Relaxed structures: Fm-3m KF(100) on I-42d AgInSe2(101)

9 cells of KF(100) on 3 of AgInSe2(101), with [01-2] along [1-3-1]; the film is strained by +1.5% and −4.0% in the plane and +0.7% along its normal. The learned potential PET-MAD placed the film on the substrate, for up to three pairs of terminations. DFT then relaxed up to 6 Å on each side of the interface, with the rest of the substrate held and the rest of the film rigid, and the same atoms of each slab alone.

The interface (30 Ag, 63 F, 30 In, 63 K and 60 Se atoms), relaxed in r2SCAN+rVV10:
246
Lattice="9.1924 6.639 0 -9.1924 6.639 0 0 0 57.6" pbc="T T F"
Se -1.385 5.175 6.53
Se 4.744 5.175 6.53
Se 1.68 11.814 6.53
Se 1.494 2.68 7.441
Se -1.57 9.319 7.441
Se 4.558 9.319 7.441
In -6.527 7.086 7.818
In -0.399 7.086 7.818
In 5.729 7.086 7.818
In -3.083 4.545 8.341
In 3.045 4.545 8.341
In -0.019 11.184 8.341
Se -4.416 6.675 9.191
Se 1.713 6.675 9.191
Se 7.841 6.675 9.191
Ag 0.228 2.178 9.674
Ag -2.836 8.817 9.674
Ag 3.292 8.817 9.674
Se -1.597 3.963 10.425
Se 4.532 3.963 10.425
Se 1.468 10.602 10.425
Ag -6.144 5.971 11.068
Ag -0.015 5.971 11.068
Ag 6.113 5.971 11.068
Se 1.532 1.38 11.825
Se -1.532 8.019 11.825
Se 4.596 8.019 11.825
In -3.064 3.378 12.476
In 3.064 3.378 12.476
In 0 10.017 12.476
Se -4.564 5.392 13.156
Se 1.565 5.392 13.156
Se -1.5 12.031 13.156
In 0 0.766 13.835
In -3.064 7.405 13.835
In 3.064 7.405 13.835
Se -1.532 2.764 14.486
Se -4.596 9.403 14.486
Se 1.532 9.403 14.486
Ag -6.128 4.793 15.195
Ag 0 4.793 15.195
Ag 6.128 4.793 15.195
Se -7.693 6.806 15.874
Se -1.565 6.806 15.874
Se 4.564 6.806 15.874
Ag -6.128 8.819 16.554
Ag 0 8.819 16.554
Ag 6.128 8.819 16.554
Se -4.596 4.209 17.262
Se 1.532 4.209 17.262
Se -1.532 10.848 17.262
In -3.064 6.207 17.913
In 3.064 6.207 17.913
In 0 12.846 17.913
Se -1.5 1.581 18.592
Se -4.564 8.22 18.592
Se 1.565 8.22 18.592
In 0 3.594 19.272
In -3.064 10.233 19.272
In 3.064 10.233 19.272
Se -7.66 5.593 19.923
Se -1.532 5.593 19.923
Se 4.596 5.593 19.923
Ag -6.128 7.621 20.631
Ag 0 7.621 20.631
Ag 6.128 7.621 20.631
Se 1.5 2.995 21.311
Se -1.565 9.634 21.311
Se 4.564 9.634 21.311
Ag -3.064 5.009 21.99
Ag 3.064 5.009 21.99
Ag 0 11.648 21.99
Se -4.596 7.037 22.699
Se 1.532 7.037 22.699
Se 7.66 7.037 22.699
In 0 2.396 23.349
In -3.064 9.035 23.349
In 3.064 9.035 23.349
Se -1.5 4.41 24.029
Se 4.629 4.41 24.029
Se 1.565 11.049 24.029
In -6.128 6.423 24.708
In 0 6.423 24.708
In 6.128 6.423 24.708
Se 1.532 1.782 25.359
Se -1.532 8.421 25.359
Se 4.596 8.421 25.359
Ag -3.064 3.811 26.068
Ag 3.064 3.811 26.068
Ag 0 10.45 26.068
Se -4.629 5.824 26.747
Se 1.5 5.824 26.747
Se 7.628 5.824 26.747
Ag 0 1.198 27.427
Ag -3.064 7.837 27.427
Ag 3.064 7.837 27.427
Se -1.502 3.252 28.114
Se -4.589 9.881 28.127
Se 1.546 9.865 28.126
In -6.07 5.152 28.816
In 0.031 5.218 28.814
In 6.199 5.169 28.813
Se 4.759 7.266 29.345
Se -7.559 7.235 29.385
Se -1.425 7.288 29.408
In -2.935 2.621 30.187
In 3.085 2.632 30.158
In 0.13 9.258 30.228
Se -4.498 4.649 30.827
Se 1.605 4.696 30.83
Se -1.346 11.377 30.803
Ag -3.393 7.117 31.021
Ag 2.866 7.18 30.997
Ag -0.229 0.755 31.081
Ag -3.14 9.945 31.762
Ag -0.148 3.568 32.302
Se -2.036 1.855 32.439
Se 1.146 8.394 32.381
Se -5.072 8.515 32.361
Ag 3.239 9.841 32.361
F -0.123 4.195 34.626
F 3.888 10.116 34.642
K 2.457 4.582 35.005
K -5.761 6.137 34.969
K -0.641 6.857 34.974
K 4.473 7.506 35.035
K -1.672 11.985 35.027
K 0.366 1.587 35.143
K -2.721 3.865 35.055
F 4.984 4.963 35.141
F -3.193 6.414 35.172
F -1.201 9.409 35.206
F 0.894 12.34 35.164
F 1.928 7.16 35.259
F -6.32 8.666 35.31
K -3.723 9.023 35.264
K 1.328 9.787 35.259
F 7.004 7.927 35.353
F -2.702 3.859 37.722
K -0.15 4.222 37.735
F 2.384 4.575 37.734
F -5.757 6.022 37.707
F -0.658 6.773 37.713
F 4.433 7.573 37.743
F 0.35 1.669 37.783
K 4.95 4.975 37.758
K -3.211 6.441 37.771
K 1.893 7.153 37.802
K 6.992 7.886 37.845
K -6.278 8.632 37.831
F -3.722 9.021 37.841
K -1.164 9.375 37.8
F 1.409 9.766 37.826
K 3.949 10.12 37.759
F -1.677 11.947 37.758
K 0.867 12.359 37.776
K 0.362 1.638 40.432
K -2.702 3.851 40.432
F -0.149 4.22 40.432
K 2.405 4.589 40.432
F 4.958 4.958 40.432
K -5.766 6.064 40.432
F -3.213 6.433 40.432
K -0.659 6.802 40.432
F 1.894 7.171 40.432
K 4.447 7.54 40.432
F 7.001 7.908 40.432
F -6.277 8.646 40.432
K -3.724 9.015 40.432
F -1.17 9.384 40.432
K 1.383 9.753 40.432
F 3.937 10.121 40.432
K -1.681 11.966 40.432
F 0.873 12.334 40.432
F 0.362 1.638 43.087
F -2.702 3.851 43.087
K -0.149 4.22 43.087
F 2.405 4.589 43.087
K 4.958 4.958 43.087
F -5.766 6.064 43.087
K -3.213 6.433 43.087
F -0.659 6.802 43.087
K 1.894 7.171 43.087
F 4.447 7.54 43.087
K 7.001 7.908 43.087
K -6.277 8.646 43.087
F -3.724 9.015 43.087
K -1.17 9.384 43.087
F 1.383 9.753 43.087
K 3.937 10.121 43.087
F -1.681 11.966 43.087
K 0.873 12.334 43.087
K 0.362 1.638 45.742
K -2.702 3.851 45.742
F -0.149 4.22 45.742
K 2.405 4.589 45.742
F 4.958 4.958 45.742
K -5.766 6.064 45.742
F -3.213 6.433 45.742
K -0.659 6.802 45.742
F 1.894 7.171 45.742
K 4.447 7.54 45.742
F 7.001 7.908 45.742
F -6.277 8.646 45.742
K -3.724 9.015 45.742
F -1.17 9.384 45.742
K 1.383 9.753 45.742
F 3.937 10.121 45.742
K -1.681 11.966 45.742
F 0.873 12.334 45.742
F 0.367 1.644 48.409
F -2.697 3.857 48.409
K -0.14 4.227 48.399
F 2.41 4.594 48.409
K 4.967 4.965 48.399
F -5.761 6.07 48.409
K -3.204 6.44 48.399
F -0.654 6.807 48.409
K 1.903 7.178 48.399
F 4.453 7.545 48.409
K 7.01 7.916 48.399
K -6.268 8.653 48.399
F -3.718 9.02 48.409
K -1.161 9.391 48.399
F 1.389 9.758 48.409
K 3.946 10.129 48.399
F -1.675 11.971 48.409
K 0.882 12.342 48.399
F -0.15 4.218 51.034
F 4.957 4.956 51.034
F -3.214 6.431 51.034
F 1.893 7.169 51.034
F 7 7.907 51.034
F -6.278 8.644 51.034
F -1.171 9.382 51.034
F 3.936 10.12 51.034
F 0.872 12.332 51.034
K 0.362 1.637 51.058
K -2.703 3.85 51.058
K 2.404 4.588 51.058
K -5.767 6.063 51.058
K -0.66 6.801 51.058
K 4.447 7.538 51.058
K -3.724 9.014 51.058
K 1.383 9.751 51.058
K -1.681 11.964 51.058

The strained slab of Fm-3m KF(100) alone (63 F and 63 K atoms), relaxed in r2SCAN+rVV10:
126
Lattice="9.1924 6.639 0 -9.1924 6.639 0 0 0 30.24" pbc="T T F"
K 0.361 1.636 7.149
K -2.703 3.849 7.149
K 2.404 4.587 7.149
K -5.767 6.062 7.149
K -0.66 6.8 7.149
K 4.447 7.537 7.149
K -3.724 9.013 7.149
K 1.383 9.75 7.149
K -1.681 11.963 7.149
F -0.15 4.218 7.167
F 4.957 4.956 7.167
F -3.214 6.431 7.167
F 1.893 7.169 7.167
F 7 7.906 7.167
F -6.278 8.644 7.167
F -1.171 9.382 7.167
F 3.936 10.119 7.167
F 0.872 12.332 7.167
F 0.361 1.637 9.803
F -2.703 3.85 9.803
K -0.149 4.218 9.81
F 2.404 4.588 9.803
K 4.958 4.956 9.81
F -5.767 6.063 9.803
K -3.213 6.431 9.81
F -0.66 6.8 9.803
K 1.894 7.169 9.81
F 4.446 7.538 9.803
K 7 7.906 9.81
K -6.277 8.644 9.81
F -3.724 9.014 9.803
K -1.171 9.382 9.81
F 1.382 9.751 9.803
K 3.936 10.12 9.81
F -1.682 11.964 9.803
K 0.872 12.332 9.81
K 0.362 1.636 12.464
K -2.702 3.849 12.464
F -0.149 4.218 12.464
K 2.405 4.587 12.464
F 4.958 4.956 12.464
K -5.767 6.062 12.464
F -3.213 6.431 12.464
K -0.66 6.8 12.464
F 1.894 7.169 12.464
K 4.447 7.538 12.464
F 7.001 7.906 12.464
F -6.277 8.644 12.464
K -3.724 9.013 12.464
F -1.17 9.382 12.464
K 1.383 9.751 12.464
F 3.936 10.119 12.464
K -1.681 11.964 12.464
F 0.872 12.332 12.464
F 0.362 1.636 15.12
F -2.702 3.849 15.12
K -0.149 4.218 15.12
F 2.405 4.587 15.12
K 4.958 4.956 15.12
F -5.767 6.062 15.12
K -3.213 6.431 15.12
F -0.66 6.8 15.12
K 1.894 7.169 15.12
F 4.447 7.538 15.12
K 7.001 7.906 15.12
K -6.277 8.644 15.12
F -3.724 9.013 15.12
K -1.17 9.382 15.12
F 1.383 9.751 15.12
K 3.936 10.119 15.12
F -1.681 11.964 15.12
K 0.872 12.332 15.12
K 0.362 1.636 17.775
K -2.702 3.849 17.775
F -0.149 4.218 17.775
K 2.405 4.587 17.775
F 4.958 4.956 17.775
K -5.767 6.062 17.775
F -3.213 6.431 17.775
K -0.66 6.8 17.775
F 1.894 7.169 17.775
K 4.447 7.538 17.775
F 7.001 7.906 17.775
F -6.277 8.644 17.775
K -3.724 9.013 17.775
F -1.17 9.382 17.775
K 1.383 9.751 17.775
F 3.936 10.119 17.775
K -1.681 11.964 17.775
F 0.872 12.332 17.775
F 0.367 1.641 20.442
F -2.697 3.854 20.442
K -0.14 4.225 20.432
F 2.41 4.592 20.442
K 4.967 4.963 20.432
F -5.761 6.067 20.442
K -3.204 6.438 20.432
F -0.654 6.805 20.442
K 1.903 7.176 20.432
F 4.453 7.543 20.442
K 7.01 7.914 20.432
K -6.268 8.651 20.432
F -3.718 9.018 20.442
K -1.161 9.389 20.432
F 1.389 9.756 20.442
K 3.946 10.127 20.432
F -1.676 11.969 20.442
K 0.881 12.34 20.432
K 0.361 1.635 23.091
K -2.703 3.848 23.091
F -0.15 4.216 23.067
K 2.404 4.586 23.091
F 4.957 4.954 23.067
K -5.767 6.061 23.091
F -3.214 6.429 23.067
K -0.66 6.799 23.091
F 1.893 7.167 23.067
K 4.447 7.536 23.091
F 7 7.904 23.067
F -6.278 8.642 23.067
K -3.724 9.012 23.091
F -1.171 9.38 23.067
K 1.383 9.749 23.091
F 3.936 10.117 23.067
K -1.681 11.962 23.091
F 0.871 12.33 23.067

The interface (30 Ag, 63 F, 30 In, 63 K and 60 Se atoms), relaxed in r2SCAN+rVV10:
246
Lattice="9.1924 6.639 0 -9.1924 6.639 0 0 0 60.48" pbc="T T F"
Se -5.031 7.857 7.874
Se 1.097 7.857 7.874
Se 7.225 7.857 7.874
Ag -3.186 6.378 8.579
Ag 2.943 6.378 8.579
Ag -0.121 13.017 8.579
Ag -0.314 2.544 9.301
Ag -3.378 9.183 9.301
Ag 2.75 9.183 9.301
Se -1.37 5.061 9.645
Se 4.758 5.061 9.645
Se 1.694 11.7 9.645
In -6.029 7.21 10.142
In 0.099 7.21 10.142
In 6.227 7.21 10.142
Se 1.633 2.544 10.969
Se -1.431 9.182 10.969
Se 4.698 9.182 10.969
In -3.044 4.623 11.605
In 3.084 4.623 11.605
In 0.02 11.262 11.605
Se -4.601 6.586 12.248
Se 1.527 6.586 12.248
Se 7.656 6.586 12.248
Ag 0 1.964 12.959
Ag -3.064 8.603 12.959
Ag 3.064 8.603 12.959
Se -1.565 3.978 13.638
Se 4.564 3.978 13.638
Se 1.5 10.616 13.638
Ag -6.128 5.991 14.318
Ag 0 5.991 14.318
Ag 6.128 5.991 14.318
Se 1.532 1.38 15.026
Se -1.532 8.019 15.026
Se 4.596 8.019 15.026
In -3.064 3.378 15.677
In 3.064 3.378 15.677
In 0 10.017 15.677
Se -4.564 5.392 16.357
Se 1.565 5.392 16.357
Se -1.5 12.031 16.357
In 0 0.766 17.036
In -3.064 7.405 17.036
In 3.064 7.405 17.036
Se -1.532 2.764 17.687
Se -4.596 9.403 17.687
Se 1.532 9.403 17.687
Ag -6.128 4.793 18.395
Ag 0 4.793 18.395
Ag 6.128 4.793 18.395
Se -7.693 6.806 19.075
Se -1.565 6.806 19.075
Se 4.564 6.806 19.075
Ag -6.128 8.819 19.754
Ag 0 8.819 19.754
Ag 6.128 8.819 19.754
Se -4.596 4.209 20.463
Se 1.532 4.209 20.463
Se -1.532 10.848 20.463
In -3.064 6.207 21.113
In 3.064 6.207 21.113
In 0 12.846 21.113
Se -1.5 1.581 21.793
Se -4.564 8.22 21.793
Se 1.565 8.22 21.793
In 0 3.594 22.473
In -3.064 10.233 22.473
In 3.064 10.233 22.473
Se -7.66 5.593 23.123
Se -1.532 5.593 23.123
Se 4.596 5.593 23.123
Ag -6.128 7.621 23.832
Ag 0 7.621 23.832
Ag 6.128 7.621 23.832
Se 1.5 2.995 24.511
Se -1.565 9.634 24.511
Se 4.564 9.634 24.511
Ag -3.064 5.009 25.191
Ag 3.064 5.009 25.191
Ag 0 11.648 25.191
Se -4.596 7.037 25.899
Se 1.532 7.037 25.899
Se 7.66 7.037 25.899
In 0 2.396 26.55
In -3.064 9.035 26.55
In 3.064 9.035 26.55
Se -1.5 4.41 27.23
Se 4.629 4.41 27.23
Se 1.565 11.049 27.23
In -6.128 6.423 27.909
In 0 6.423 27.909
In 6.128 6.423 27.909
Se 1.532 1.782 28.56
Se -1.532 8.421 28.56
Se 4.596 8.421 28.56
Ag -3.071 3.843 29.31
Ag 3.051 3.847 29.309
Ag 0.003 10.47 29.312
Se 7.614 5.838 29.95
Se -4.656 5.844 29.953
Se 1.483 5.857 29.951
Ag 0.265 0.964 30.741
Ag -2.79 7.584 30.74
Ag 3.363 7.585 30.758
Se -1.349 3.092 31.171
Se -4.419 9.718 31.163
Se 1.718 9.71 31.175
In -6.155 5.207 32.001
In 0.001 5.214 32.011
In 6.133 5.195 32.006
In -3.396 2.662 32.623
In 2.687 2.654 32.555
In -0.354 9.298 32.596
Se -7.681 7.065 32.967
Se -1.54 7.065 32.959
Se 4.619 7.062 32.978
Se 1.638 4.525 33.847
Se -4.496 4.555 33.822
Se -1.47 11.133 33.888
F 1.195 9.237 36.548
F -2.842 3.31 36.583
K -0.284 3.702 36.642
K -3.343 5.933 36.648
K 1.759 6.656 36.64
F -3.905 8.507 36.647
K -1.356 8.859 36.648
K 3.767 9.598 36.646
K 0.733 11.837 36.627
F 0.202 1.128 36.679
K 4.828 4.452 36.651
F -5.911 5.559 36.72
F -0.789 6.285 36.686
F 4.306 7.026 36.696
K 6.854 7.38 36.657
K -6.445 8.115 36.671
F 2.297 4.058 36.771
F -1.819 11.47 36.816
K 0.211 1.117 39.3
K -2.857 3.334 39.277
F -0.307 3.698 39.293
K 2.255 4.074 39.333
F 4.812 4.438 39.304
K -5.91 5.547 39.317
F -3.355 5.914 39.29
K -0.802 6.279 39.305
F 1.744 6.668 39.288
K 4.3 7.017 39.307
F 6.849 7.404 39.299
F -6.429 8.124 39.306
K -3.879 8.501 39.293
F -1.322 8.857 39.291
K 1.225 9.239 39.265
F 3.78 9.6 39.288
F 0.734 11.812 39.289
K -1.825 11.45 39.352
F 0.212 1.12 41.953
F -2.852 3.333 41.953
K -0.299 3.701 41.953
F 2.255 4.07 41.953
K 4.808 4.439 41.953
F -5.917 5.546 41.953
K -3.363 5.915 41.953
F -0.81 6.283 41.953
K 1.744 6.652 41.953
F 4.297 7.021 41.953
K 6.851 7.39 41.953
K -6.427 8.127 41.953
F -3.874 8.496 41.953
K -1.32 8.865 41.953
F 1.233 9.234 41.953
K 3.787 9.603 41.953
F -1.831 11.447 41.953
K 0.723 11.816 41.953
K 0.212 1.12 44.609
K -2.852 3.333 44.609
F -0.299 3.701 44.609
K 2.255 4.07 44.609
F 4.808 4.439 44.609
K -5.917 5.546 44.609
F -3.363 5.915 44.609
K -0.81 6.283 44.609
F 1.744 6.652 44.609
K 4.297 7.021 44.609
F 6.851 7.39 44.609
F -6.427 8.127 44.609
K -3.874 8.496 44.609
F -1.32 8.865 44.609
K 1.233 9.234 44.609
F 3.787 9.603 44.609
K -1.831 11.447 44.609
F 0.723 11.816 44.609
F 0.212 1.12 47.264
F -2.852 3.333 47.264
K -0.299 3.701 47.264
F 2.255 4.07 47.264
K 4.808 4.439 47.264
F -5.917 5.546 47.264
K -3.363 5.915 47.264
F -0.81 6.283 47.264
K 1.744 6.652 47.264
F 4.297 7.021 47.264
K 6.851 7.39 47.264
K -6.427 8.127 47.264
F -3.874 8.496 47.264
K -1.32 8.865 47.264
F 1.233 9.234 47.264
K 3.787 9.603 47.264
F -1.831 11.447 47.264
K 0.723 11.816 47.264
K 0.221 1.127 49.921
K -2.843 3.34 49.921
F -0.293 3.707 49.931
K 2.264 4.077 49.921
F 4.813 4.444 49.931
K -5.907 5.553 49.921
F -3.358 5.92 49.931
K -0.8 6.29 49.921
F 1.749 6.657 49.931
K 4.306 7.028 49.921
F 6.856 7.395 49.931
F -6.422 8.133 49.931
K -3.865 8.504 49.921
F -1.315 8.87 49.931
K 1.242 9.241 49.921
F 3.792 9.608 49.931
K -1.822 11.454 49.921
F 0.728 11.821 49.931
F 0.211 1.118 52.556
F -2.853 3.331 52.556
K -0.299 3.7 52.58
F 2.254 4.068 52.556
K 4.808 4.438 52.58
F -5.917 5.544 52.556
K -3.363 5.913 52.58
F -0.811 6.281 52.556
K 1.743 6.651 52.58
F 4.296 7.019 52.556
K 6.85 7.389 52.58
K -6.428 8.126 52.58
F -3.875 8.494 52.556
K -1.321 8.864 52.58
F 1.232 9.232 52.556
K 3.786 9.602 52.58
F -1.832 11.445 52.556
K 0.722 11.815 52.58
